Relaxed point defects in Na2MgTe2 (Ibam)

Each is one defect in a periodic cell, named by the atoms that it adds and removes. Nearby atoms may have rearranged, and its site needn't be the most stable one. Unless it was free, the lattice is the bulk crystal's, which may come from another functional.

One Te vacancy (Mg10Na20Te19, charge -2), loosely relaxed in r2SCAN:
49
Lattice="3.7474 -6.218 10.0427 3.7474 6.218 10.0427 -11.2421 -6.218 3.3476" pbc="T T T"
Mg 0.249 0.229 1.356
Na -2.484 -1.652 3.05
Na -6.874 -4.233 3.438
Mg 0.056 0.013 4.915
Te -9.522 -7.621 6.57
Na -4.766 -1.625 6.593
Te -1.645 -1.457 6.593
Te -5.422 -4.667 6.737
Na -0.985 -4.525 6.688
Na -8.566 -4.406 6.709
Te 1.741 1.416 6.661
Mg -3.716 -6.151 8.349
Mg 0.014 -0.045 8.332
Te -5.391 -7.686 9.924
Te -1.744 1.371 9.952
Te 1.693 4.596 9.975
Te -2.11 -4.765 10.126
Na 1.073 -4.67 10.087
Na -6.314 -4.44 10.134
Na -2.658 -1.716 10.066
Te 1.644 -1.496 10.085
Te -5.739 -1.35 10.137
Na 2.654 1.664 10.068
Na -8.498 -7.829 10.178
Mg -0.052 0.041 11.719
Mg -3.817 -6.382 11.821
Te 2.148 -4.713 13.289
Na 2.697 -1.641 13.347
Na 4.916 1.732 13.343
Te -1.808 -7.55 13.405
Te -5.434 -4.764 13.414
Na -1.096 -4.474 13.372
Na -4.927 -1.686 13.393
Te -1.769 -1.365 13.424
Te 1.716 1.455 13.383
Na -6.295 -8.99 13.453
Mg -3.884 -6.503 15.023
Mg -0.041 0.091 15.058
Na 1.086 -4.516 16.607
Te -2.112 -4.802 16.674
Na -2.658 -1.681 16.724
Te 1.684 -1.416 16.687
Na 4.868 -1.685 16.92
Te 5.909 1.596 16.906
Te -5.476 -7.594 17.046
Mg -3.728 -6.127 18.547
Na -1.06 -4.503 19.901
Na 2.473 -1.764 20.111
Mg -3.729 -6.242 22.041

One Te vacancy (Mg10Na20Te19, charge -1, atomic moments summing to 0.2 μB), relaxed in r2SCAN:
49
Lattice="3.7474 -6.218 10.0427 3.7474 6.218 10.0427 -11.2421 -6.218 3.3476" pbc="T T T"
Mg 0.134 0.217 1.395
Na -2.567 -1.646 3.097
Na -6.707 -4.427 3.402
Mg 0.027 0.006 4.918
Te -9.526 -7.581 6.541
Na -4.785 -1.661 6.6
Te -1.662 -1.456 6.607
Na -1.007 -4.516 6.684
Te 1.716 1.43 6.67
Te -5.427 -4.704 6.754
Na -8.525 -4.478 6.885
Mg 0.004 -0.044 8.334
Mg -3.737 -6.193 8.378
Te -5.411 -7.713 10
Te -1.705 1.407 9.976
Te 1.875 4.67 10.011
Na -8.516 -7.835 10.132
Te -2.097 -4.76 10.108
Na 1.053 -4.614 10.058
Na -2.66 -1.701 10.066
Te 1.655 -1.496 10.069
Na 2.638 1.659 10.068
Na -6.331 -4.441 10.152
Te -5.764 -1.34 10.167
Mg -0.032 0.025 11.722
Mg -3.789 -6.311 11.775
Te 2.102 -4.704 13.311
Na -6.431 -8.908 13.414
Te -1.958 -7.65 13.401
Te -5.464 -4.811 13.419
Na -1.11 -4.477 13.366
Na -4.943 -1.758 13.388
Na 2.685 -1.636 13.401
Te -1.776 -1.361 13.421
Te 1.705 1.467 13.382
Na 4.894 1.749 13.356
Mg -3.808 -6.353 15.058
Mg -0.026 0.079 15.069
Na 1.121 -4.501 16.614
Te -2.074 -4.791 16.697
Na -2.655 -1.686 16.721
Te 1.693 -1.411 16.714
Te 5.89 1.571 16.809
Te -5.439 -7.662 16.893
Na 4.885 -1.669 16.921
Mg -3.736 -6.187 18.5
Na -1.031 -4.519 19.813
Na 2.585 -1.748 20.093
Mg -3.668 -6.059 22.005

Te in place of one Na atom (Mg10Na19Te21, charge +1), relaxed in r2SCAN:
50
Lattice="3.7474 -6.218 10.0427 3.7474 6.218 10.0427 -11.2421 -6.218 3.3476" pbc="T T T"
Mg -0.072 0.103 1.693
Na -2.637 -1.752 3.344
Na -6.454 -4.48 3.53
Mg 0.061 -0.025 4.961
Te -9.521 -7.632 6.501
Te -5.332 -4.69 6.641
Na -1.021 -4.474 6.602
Na -4.831 -1.639 6.622
Te -1.722 -1.446 6.584
Te 1.841 1.329 6.702
Na -8.469 -4.597 6.781
Mg -0.054 0.023 8.201
Mg -3.621 -6.171 8.275
Te -5.259 -7.754 9.78
Na -6.227 -4.456 9.88
Te 1.231 -1.735 10.034
Na -2.647 -1.626 10.038
Te -1.574 1.475 9.979
Na 2.438 1.82 10.033
Te 2.061 4.837 10.017
Na 0.857 -4.773 10.062
Te -2.198 -4.683 10.151
Na -8.269 -7.882 10.293
Te -5.713 -1.323 10.292
Mg -3.821 -6.401 11.682
Mg -0.093 0.041 11.811
Te -2.022 -7.702 13.347
Te 1.812 1.37 13.279
Te -5.666 -5.093 13.426
Te 2.036 -4.703 13.429
Na -1.136 -4.521 13.375
Na -4.941 -1.932 13.421
Na 2.972 -1.705 13.372
Te -1.806 -1.39 13.448
Te -5.964 -10.637 13.456
Te -7.174 -7.887 13.459
Na 4.982 1.671 13.474
Mg 0.086 -0.02 15.034
Mg -3.765 -6.425 15.111
Na 1.049 -4.426 16.587
Te -2.09 -4.764 16.656
Na -2.61 -1.664 16.749
Te 1.867 -1.389 16.692
Te 5.833 1.602 16.727
Na 4.989 -1.745 16.754
Te -5.19 -7.792 17.033
Mg -3.624 -6.136 18.529
Na -0.932 -4.52 20.004
Na 2.604 -1.665 20.029
Mg -3.789 -6.035 21.783

Te in place of one Na atom (Mg10Na19Te21, charge +3), relaxed in r2SCAN:
50
Lattice="3.7474 -6.218 10.0427 3.7474 6.218 10.0427 -11.2421 -6.218 3.3476" pbc="T T T"
Mg -0.054 0.093 1.646
Na -2.599 -1.736 3.311
Na -6.394 -4.509 3.38
Mg 0.058 -0.019 4.932
Te -9.523 -7.645 6.473
Te 1.812 1.45 6.574
Na -1.171 -4.647 6.692
Na -4.676 -1.781 6.675
Te -1.494 -1.542 6.703
Te -5.503 -4.82 6.79
Na -8.562 -4.567 6.768
Mg 0.14 0.066 8.224
Mg -3.793 -6.186 8.456
Na -8.652 -8.055 9.71
Na -6.366 -4.433 10.04
Na -2.634 -1.612 9.984
Te 1.965 -1.549 10.009
Te -1.433 1.437 10.003
Te 2.035 4.865 10.013
Na -1.092 -7.868 10.12
Te -2.13 -4.697 10.086
Na 0.974 -4.592 10.113
Te -5.777 -1.389 10.086
Na 2.519 1.883 10.052
Te -5.557 -7.744 10.34
Mg -3.675 -6.182 11.78
Mg 0.078 0.037 11.817
Te -5.887 -10.809 13.307
Na -4.868 -1.698 13.257
Te -1.7 -1.452 13.329
Te -6.393 -7.832 13.402
Te -2.025 -7.691 13.407
Te -5.534 -4.816 13.448
Te 2.04 -4.747 13.408
Na -1.033 -4.509 13.43
Na 4.807 1.753 13.421
Te 1.731 1.393 13.505
Na 2.603 -1.734 13.726
Mg -3.647 -6.21 15.082
Mg -0.056 -0.038 15.137
Na -2.683 -1.749 16.439
Te -5.566 -7.745 16.472
Na 1.14 -4.659 16.607
Te 5.659 1.323 16.551
Te -2.013 -4.785 16.759
Te 1.508 -1.581 16.895
Na 4.665 -1.794 17.026
Mg -3.721 -6.235 18.378
Na -0.919 -4.558 19.917
Mg -3.846 -6.136 21.646

Te in place of one Na atom (Mg10Na19Te21, charge +2, atomic moments summing to 0.6 μB), relaxed in r2SCAN:
50
Lattice="3.7474 -6.218 10.0427 3.7474 6.218 10.0427 -11.2421 -6.218 3.3476" pbc="T T T"
Mg -0.023 0.111 1.649
Na -6.333 -4.484 3.258
Na -2.532 -1.703 3.34
Mg 0.05 -0.004 4.971
Te -9.553 -7.651 6.529
Na -4.702 -1.788 6.635
Te 1.754 1.448 6.643
Na -1.184 -4.609 6.692
Te -1.573 -1.515 6.67
Te -5.491 -4.837 6.803
Na -8.553 -4.582 6.811
Mg 0.054 0.024 8.318
Mg -3.777 -6.24 8.452
Na -8.691 -8.03 10.043
Na -2.648 -1.65 9.989
Te 1.703 -1.518 10.02
Te -1.603 1.481 10.001
Na 2.565 1.76 10.046
Te 2.081 4.836 10.025
Te -2.103 -4.734 10.064
Na -6.394 -4.484 10.054
Na 0.998 -4.548 10.142
Te -5.803 -1.419 10.074
Te -5.541 -7.731 10.306
Mg 0.002 -0.012 11.715
Mg -3.654 -6.209 11.781
Te -5.813 -10.848 13.288
Na -4.89 -1.686 13.291
Te -1.765 -1.436 13.344
Te -6.033 -7.87 13.417
Te -1.923 -7.65 13.407
Te -5.472 -4.799 13.438
Te 2.078 -4.718 13.407
Na -1.009 -4.46 13.413
Na 2.595 -1.682 13.436
Te 1.653 1.411 13.429
Na 4.763 1.729 13.401
Mg -3.617 -6.203 15.06
Mg -0.068 -0.04 15.101
Te -5.518 -7.748 16.492
Na -2.721 -1.742 16.492
Te 5.669 1.323 16.542
Na 1.151 -4.625 16.692
Te -1.998 -4.777 16.76
Te 1.546 -1.546 16.822
Na 4.669 -1.782 16.999
Mg -3.715 -6.243 18.358
Na -0.982 -4.547 19.933
Na 2.694 -1.664 20.167
Mg -3.841 -6.141 21.647

Te in place of one Na atom (Mg10Na19Te21, charge -2, atomic moments summing to 0.6 μB), relaxed in r2SCAN:
50
Lattice="3.7474 -6.218 10.0427 3.7474 6.218 10.0427 -11.2421 -6.218 3.3476" pbc="T T T"
Mg -0.053 -0.061 1.691
Na -2.683 -1.738 3.355
Na -6.428 -4.515 3.494
Mg 0.022 0.015 5.021
Te -5.28 -4.659 6.57
Na -4.995 -1.59 6.587
Te -1.865 -1.361 6.571
Te -9.555 -7.657 6.676
Na -8.482 -4.606 6.728
Na -0.993 -4.388 6.767
Te 1.775 1.335 6.793
Mg -3.654 -6.215 8.226
Mg -0.193 0.064 8.309
Te -5.437 -7.745 9.552
Na -6.203 -4.421 10.02
Na -2.437 -1.804 10.046
Te 0.942 -1.732 10.012
Na 2.928 1.335 10.017
Te -1.801 1.558 10.021
Te 2.071 4.632 10.028
Te -2.193 -4.883 10.118
Na 0.939 -4.78 10.123
Te -5.629 -1.321 10.137
Na -8.247 -7.908 10.878
Mg -0.113 0.109 11.704
Mg -4.143 -6.603 11.754
Na 3.061 -1.814 12.57
Te 1.864 1.397 13.208
Te -2.048 -7.748 13.31
Na -1.558 -4.537 13.317
Te -5.167 -4.408 13.314
Te -6.369 -7.587 13.384
Te 2.019 -4.751 13.366
Na -4.754 -1.464 13.389
Te -5.836 -10.98 13.487
Te -1.689 -1.368 13.483
Mg -4.101 -6.588 14.912
Mg 0.206 0.011 14.981
Te -2.257 -4.815 16.533
Na 0.838 -4.385 16.623
Na -2.658 -1.709 16.622
Na -6.17 -4.531 16.663
Te 1.87 -1.396 16.682
Na 4.94 -1.754 16.787
Te 5.891 1.557 16.855
Te -5.248 -7.802 17.17
Mg -3.624 -6.106 18.535
Na 2.603 -1.67 20.107
Na -1.102 -4.416 20.385
Mg -3.735 -6.247 21.835

Te in place of one Mg atom (Mg9Na20Te21, charge +1, atomic moments summing to 0.6 μB), relaxed in r2SCAN:
50
Lattice="3.7474 -6.218 10.0427 3.7474 6.218 10.0427 -11.2421 -6.218 3.3476" pbc="T T T"
Na -6.293 -4.529 3.396
Na -2.709 -1.765 3.717
Mg 0.056 0.025 5.157
Na -1.125 -4.562 6.58
Te -5.366 -4.729 6.654
Te -9.486 -7.569 6.812
Na -8.474 -4.519 6.818
Na -4.823 -1.68 6.793
Te -1.648 -1.494 6.783
Te 1.747 1.498 6.837
Mg -3.729 -6.203 8.341
Mg 0.047 -0.009 8.44
Na 0.96 -4.427 9.639
Te 1.98 4.619 9.847
Te -5.383 -7.691 10.03
Te -2.052 -4.76 10.03
Na -2.661 -1.699 10.048
Te -5.784 -1.513 9.978
Na -8.514 -7.949 10.067
Na -6.377 -4.559 10.127
Te 1.736 -1.502 10.094
Te -1.691 1.444 10.075
Na 2.747 1.549 10.1
Te 3.307 -5.854 11.514
Mg -3.733 -6.208 11.713
Mg 0.015 -0.022 11.727
Te -5.709 -11.009 13.183
Na 2.697 -1.619 13.303
Na 4.912 1.773 13.34
Na -6.344 -7.903 13.375
Te -2.037 -7.68 13.372
Te -5.386 -4.731 13.407
Na -1.181 -4.51 13.367
Na -4.809 -1.676 13.447
Te -1.684 -1.456 13.391
Te 1.729 1.465 13.364
Te 1.92 -4.672 13.767
Mg 0.035 -0.023 15.037
Mg -3.716 -6.238 15.06
Na 4.749 -1.712 16.461
Te -5.433 -7.726 16.685
Te -2.054 -4.758 16.738
Na -2.594 -1.678 16.704
Te 1.669 -1.513 16.719
Te 5.766 1.423 16.663
Na 1.051 -4.566 17.023
Mg -3.747 -6.262 18.358
Na -1.093 -4.536 19.993
Na 2.513 -1.712 20.11
Mg -3.75 -6.275 21.608

Na in place of one Te atom (Mg10Na21Te19, charge -1), relaxed in r2SCAN:
50
Lattice="3.7474 -6.218 10.0427 3.7474 6.218 10.0427 -11.2421 -6.218 3.3476" pbc="T T T"
Mg 0.021 -0.477 1.413
Na -2.678 -1.707 3.247
Na -6.346 -4.283 3.309
Mg 0.06 -0.093 4.936
Te -5.492 -4.748 6.641
Te -1.697 -1.492 6.592
Te 1.692 1.409 6.644
Te -9.463 -7.799 6.724
Na -8.658 -4.472 6.732
Na -4.873 -1.68 6.687
Na -0.95 -4.547 6.826
Mg -3.75 -6.093 8.346
Mg 0.004 -0.08 8.316
Na -8.478 -7.987 10
Te -1.983 -4.698 10.003
Na -6.436 -4.541 10.01
Na -2.696 -1.725 10.042
Te -5.786 -1.539 10.005
Te 1.727 -1.5 10.012
Te -1.759 1.297 9.996
Na 2.613 1.689 10.032
Te -5.322 -7.584 10.098
Na 1.214 -4.695 10.068
Te 1.509 4.486 10.068
Mg 0.005 -0.047 11.679
Mg -3.704 -6.018 11.765
Te 2.323 -4.827 13.173
Na -5.958 -10.491 13.341
Na -0.804 -4.493 13.25
Na -6.41 -7.427 13.416
Te -1.964 -7.424 13.444
Te -5.4 -4.53 13.422
Na 2.663 -1.723 13.403
Na -4.726 -1.451 13.352
Te -1.62 -1.523 13.389
Te 1.676 1.432 13.368
Na 4.787 1.673 13.469
Mg -0.011 0.023 15.049
Mg -3.73 -6.059 15.111
Na 1.118 -4.559 16.723
Na -2.597 -1.673 16.667
Te 1.643 -1.456 16.729
Te -5.447 -7.559 16.766
Te -2.026 -4.714 16.865
Na 4.731 -1.751 16.919
Te 5.955 1.382 17.006
Mg -3.749 -6.215 18.513
Na -1.123 -4.54 20.006
Na 2.242 -1.814 20.138
Mg -3.789 -6.704 22.026

Mg in place of one Te atom (Mg11Na20Te19, charge -2, atomic moments summing to 0.4 μB), relaxed in r2SCAN:
50
Lattice="3.7474 -6.218 10.0427 3.7474 6.218 10.0427 -11.2421 -6.218 3.3476" pbc="T T T"
Mg 0.063 -0.058 1.475
Na -2.627 -1.706 3.173
Na -6.35 -4.379 3.341
Mg 0.017 -0.065 4.976
Na -8.601 -4.492 6.508
Te -5.399 -4.74 6.638
Te -9.564 -7.787 6.733
Na -1.076 -4.529 6.72
Na -4.865 -1.661 6.728
Te -1.713 -1.482 6.68
Te 1.699 1.41 6.654
Mg -3.703 -6.146 8.328
Mg -0.003 -0.025 8.339
Na -6.421 -4.561 9.932
Te -5.367 -7.603 9.984
Te -1.992 -4.732 10.019
Na -2.734 -1.704 10.049
Te -5.852 -1.555 9.983
Te 1.706 -1.442 10.023
Te -1.75 1.374 9.998
Na 2.672 1.703 10.016
Na -8.528 -8.004 10.056
Na 1.271 -4.573 10.064
Te 1.754 4.591 10.054
Mg -3.724 -6.158 11.721
Mg -0.009 -0.014 11.679
Na 2.68 -1.773 13.349
Mg -5.708 -10.724 13.37
Te -1.967 -7.519 13.424
Te 2.062 -4.824 13.398
Te -5.399 -4.677 13.389
Na -1.004 -4.523 13.389
Na -4.795 -1.523 13.399
Te -1.626 -1.517 13.376
Te 1.681 1.431 13.373
Na -6.394 -7.729 13.459
Na 4.801 1.651 13.57
Mg 0.016 -0.033 15.039
Mg -3.75 -6.164 15.101
Na 1.077 -4.556 16.674
Na -2.686 -1.637 16.722
Te 1.706 -1.472 16.718
Te -5.438 -7.607 16.791
Te -2.07 -4.714 16.819
Te 5.746 1.405 16.815
Na 4.857 -1.725 16.909
Mg -3.767 -6.193 18.501
Na 2.476 -1.772 20.076
Na -1.132 -4.529 20.228
Mg -3.709 -6.288 21.975

Mg in place of one Te atom (Mg11Na20Te19, charge -4), relaxed in r2SCAN:
50
Lattice="3.7474 -6.218 10.0427 3.7474 6.218 10.0427 -11.2421 -6.218 3.3476" pbc="T T T"
Mg 0.174 0.325 1.528
Na -2.538 -1.691 3.107
Na -6.282 -4.446 3.348
Mg -0.012 -0.05 5.019
Na -8.488 -4.475 6.363
Te -5.262 -4.76 6.581
Na -1.22 -4.503 6.644
Na -4.922 -1.643 6.739
Te -1.77 -1.466 6.743
Te 1.701 1.403 6.693
Te -9.623 -7.834 6.866
Mg -3.653 -6.208 8.305
Mg -0.031 -0.012 8.351
Te -5.895 -1.651 9.826
Te -5.385 -7.621 9.889
Na -6.424 -4.632 9.887
Na -8.55 -8.14 10.024
Te -2.011 -4.773 10.05
Na 1.308 -4.573 10.013
Te 1.665 -1.46 9.997
Te -1.736 1.441 9.989
Na 2.672 1.72 9.984
Na -2.803 -1.703 10.056
Te 1.894 4.654 10.072
Mg -0.028 -0.03 11.643
Mg -3.76 -6.28 11.715
Na 2.737 -1.911 13.201
Te -5.385 -4.685 13.337
Te -1.59 -1.566 13.335
Te 1.678 1.404 13.327
Mg -5.553 -10.646 13.357
Na -6.476 -7.794 13.434
Te -1.928 -7.551 13.428
Na -1.11 -4.563 13.412
Na -4.85 -1.387 13.415
Te 1.897 -4.835 13.591
Na 4.787 1.616 13.593
Mg 0.084 -0.151 15.004
Mg -3.796 -6.227 15.058
Na 0.987 -4.551 16.7
Na -2.771 -1.586 16.671
Te 1.788 -1.51 16.726
Te 5.549 1.346 16.736
Te -5.442 -7.619 16.786
Te -2.17 -4.68 16.769
Na 4.958 -1.741 17.001
Mg -3.809 -6.172 18.512
Na 2.628 -1.722 20.111
Na -1.104 -4.531 20.337
Mg -3.589 -5.975 21.951

Mg in place of one Te atom (Mg11Na20Te19, charge -1, atomic moments summing to 0.2 μB), relaxed in r2SCAN:
50
Lattice="3.7474 -6.218 10.0427 3.7474 6.218 10.0427 -11.2421 -6.218 3.3476" pbc="T T T"
Mg -0.111 -0.07 1.454
Na -6.31 -4.361 3.24
Na -2.673 -1.713 3.228
Mg 0.022 -0.051 4.925
Te -9.517 -7.613 6.542
Te -1.643 -1.535 6.623
Te 1.708 1.405 6.622
Te -5.466 -4.76 6.658
Na -8.638 -4.37 6.678
Na -4.814 -1.688 6.71
Na -0.943 -4.579 6.771
Mg -3.734 -6.153 8.336
Mg 0.023 -0.065 8.306
Te -5.345 -7.657 10.037
Te -2.033 -4.734 10.028
Na -6.402 -4.59 9.964
Na -2.708 -1.71 10.043
Te -5.824 -1.587 9.977
Te 1.727 -1.47 10.021
Te -1.716 1.348 9.955
Na 2.66 1.664 10.016
Te 1.69 4.548 10.041
Na -8.486 -7.908 10.087
Na 1.162 -4.596 10.08
Mg -3.728 -6.166 11.748
Mg 0.013 -0.016 11.672
Na -4.81 -1.615 13.337
Mg -5.745 -10.761 13.373
Te 2.011 -4.818 13.388
Te -5.408 -4.692 13.423
Na -1.062 -4.487 13.405
Na 2.641 -1.765 13.386
Te -1.675 -1.452 13.368
Te 1.691 1.437 13.37
Na 4.822 1.792 13.392
Te -1.993 -7.529 13.457
Na -6.382 -7.697 13.608
Mg 0.002 0.014 15.045
Mg -3.736 -6.159 15.145
Na 1.116 -4.564 16.671
Na -2.651 -1.664 16.689
Te 1.691 -1.449 16.713
Te -2.035 -4.72 16.83
Te -5.493 -7.512 16.86
Na 4.832 -1.721 16.865
Te 5.966 1.488 16.972
Mg -3.736 -6.168 18.529
Na -1.081 -4.594 20.111
Na 2.404 -1.783 20.052
Mg -3.727 -6.506 21.987

Mg in place of one Te atom (Mg11Na20Te19, charge -3, atomic moments summing to 0.2 μB), relaxed in r2SCAN:
50
Lattice="3.7474 -6.218 10.0427 3.7474 6.218 10.0427 -11.2421 -6.218 3.3476" pbc="T T T"
Mg 0.13 0.283 1.549
Na -2.545 -1.706 3.146
Na -6.285 -4.382 3.293
Mg -0.013 -0.033 4.985
Na -8.563 -4.424 6.426
Te -5.355 -4.785 6.585
Na -1.13 -4.539 6.682
Na -4.903 -1.684 6.727
Te -1.73 -1.495 6.702
Te 1.704 1.396 6.67
Te -9.625 -7.8 6.766
Mg -3.693 -6.193 8.308
Mg -0.003 -0.044 8.331
Te -5.882 -1.656 9.833
Te -5.39 -7.62 9.944
Na -6.429 -4.63 9.883
Na -8.56 -8.051 9.971
Te -2.012 -4.759 10.019
Na 1.245 -4.615 10.032
Na -2.792 -1.708 10.018
Te 1.69 -1.479 10.008
Te -1.708 1.395 9.978
Na 2.662 1.713 10.011
Te 1.88 4.646 10.068
Mg -3.734 -6.23 11.706
Mg -0.017 -0.052 11.658
Na 2.755 -1.887 13.232
Te -1.674 -1.516 13.335
Mg -5.605 -10.664 13.35
Na -6.421 -7.749 13.444
Te -1.928 -7.52 13.42
Te -5.392 -4.7 13.353
Na -1.113 -4.513 13.417
Na -4.888 -1.494 13.406
Te 1.679 1.381 13.351
Te 1.894 -4.815 13.558
Na 4.799 1.65 13.615
Mg 0.035 -0.125 15.013
Mg -3.762 -6.188 15.084
Na 1.018 -4.56 16.685
Na -2.768 -1.614 16.7
Te 1.745 -1.497 16.722
Te -5.435 -7.575 16.805
Te -2.122 -4.676 16.794
Te 5.68 1.393 16.816
Na 4.924 -1.726 16.967
Mg -3.775 -6.151 18.515
Na 2.609 -1.746 20.086
Na -1.094 -4.542 20.305
Mg -3.562 -6.156 21.946

Na in place of one Mg atom (Mg23Na49Te48, charge -1), relaxed in r2SCAN:
120
Lattice="7.4947 12.4361 -6.6951 11.2421 -6.218 -10.0427 -14.9894 0 -6.6951" pbc="T T T"
Na 3.749 6.23 -21.762
Na 1.098 4.587 -20.255
Te 1.69 1.492 -20.092
Te 5.562 4.744 -19.935
Te 1.926 7.696 -19.924
Mg 0.005 0.022 -18.417
Mg 3.744 6.215 -18.421
Mg 11.242 6.233 -18.407
Te -1.93 -4.736 -16.896
Na -2.645 -1.737 -16.765
Na -1.071 4.531 -16.773
Na 6.401 4.522 -16.817
Na 13.871 4.515 -16.785
Na 1.096 7.914 -16.799
Na 8.554 7.892 -16.762
Te 1.713 -1.429 -16.745
Te 5.817 1.443 -16.702
Te -1.702 1.453 -16.73
Na 2.682 1.708 -16.737
Na 10.15 1.682 -16.721
Te 2.061 4.736 -16.713
Te 9.561 4.75 -16.736
Te -2.074 7.677 -16.728
Te 5.42 7.691 -16.703
Mg -0.003 -0.007 -15.063
Mg -3.76 6.22 -15.055
Mg 3.741 6.209 -15.061
Mg 11.238 6.21 -15.055
Mg 7.5 -0.027 -15.042
Na -1.089 -4.594 -13.537
Te 2.058 -4.745 -13.389
Na 6.435 -4.538 -13.354
Na -4.834 -1.746 -13.367
Na 2.661 -1.688 -13.402
Na 10.182 -1.709 -13.383
Te -1.684 -1.493 -13.396
Te 5.796 -1.474 -13.367
Te 1.685 1.447 -13.373
Te 9.191 1.441 -13.372
Te -5.796 1.454 -13.39
Na -2.664 1.672 -13.389
Na 4.828 1.679 -13.383
Na 12.326 1.687 -13.382
Na -6.397 4.539 -13.368
Na 1.086 4.525 -13.429
Na 8.563 4.506 -13.383
Te -2.072 4.746 -13.386
Te 5.432 4.732 -13.394
Te 12.922 4.744 -13.38
Te -5.434 7.703 -13.377
Te 2.046 7.674 -13.383
Te 9.536 7.658 -13.386
Na -1.089 7.898 -13.382
Na 6.392 7.9 -13.418
Te -1.682 10.975 -13.391
Na 13.857 7.926 -13.309
Na -4.836 10.815 -13.232
Mg -7.487 -0.002 -11.709
Mg -0.004 -0.028 -11.713
Mg 7.496 -0.022 -11.7
Mg -3.751 6.223 -11.708
Mg 3.737 6.194 -11.732
Mg 11.225 6.203 -11.706
Na -2.674 -1.709 -10.053
Te -1.7 1.442 -10.053
Na 6.403 4.535 -10.066
Te 2.046 4.736 -10.055
Te 5.431 7.655 -10.074
Te 5.433 -4.753 -10.024
Na -10.18 -1.67 -10.005
Na 4.825 -1.696 -10.01
Te 1.691 -1.474 -10.032
Te 9.184 -1.492 -10.031
Te -5.797 -1.44 -10.023
Te -9.168 1.476 -10.042
Te 5.809 1.459 -10.04
Na -4.836 1.695 -10.008
Na 2.654 1.674 -10.034
Na 10.15 1.671 -10.03
Na -8.582 4.547 -10.048
Na -1.102 4.497 -10.038
Te 9.533 4.749 -10.026
Te -5.444 4.765 -10.033
Te -2.036 7.652 -10.031
Na 1.094 7.9 -10.036
Na 8.57 7.904 -10.035
Na -6.398 7.977 -10.015
Na -2.622 10.726 -9.979
Na 4.834 10.735 -9.969
Te 1.679 10.977 -10.044
Na 8.589 -4.592 -9.878
Mg -7.486 0.012 -8.358
Mg -0.007 -0.01 -8.367
Mg 7.497 -0.013 -8.361
Mg -3.747 6.216 -8.356
Mg 3.747 6.207 -8.389
Te 5.682 10.958 -6.851
Na -10.124 1.72 -6.754
Na -4.831 -1.688 -6.707
Te -1.696 -1.463 -6.698
Te 5.784 -1.44 -6.682
Te -5.797 1.476 -6.681
Te 1.689 1.461 -6.71
Na 4.832 1.691 -6.67
Na -6.396 4.541 -6.669
Na 1.088 4.518 -6.708
Te -2.055 4.746 -6.688
Te 5.45 4.772 -6.702
Te 2.043 7.666 -6.722
Na 6.396 7.966 -6.719
Na 2.641 -1.704 -6.642
Na -2.654 1.678 -6.644
Mg -7.497 0.009 -5.017
Mg 0 -0.001 -5.025
Mg 3.756 6.244 -5.038
Te 1.675 -1.487 -3.376
Te -1.675 1.48 -3.375
Te 2.073 4.783 -3.368
Na 2.663 1.69 -3.264
Mg 0.003 0 -1.666
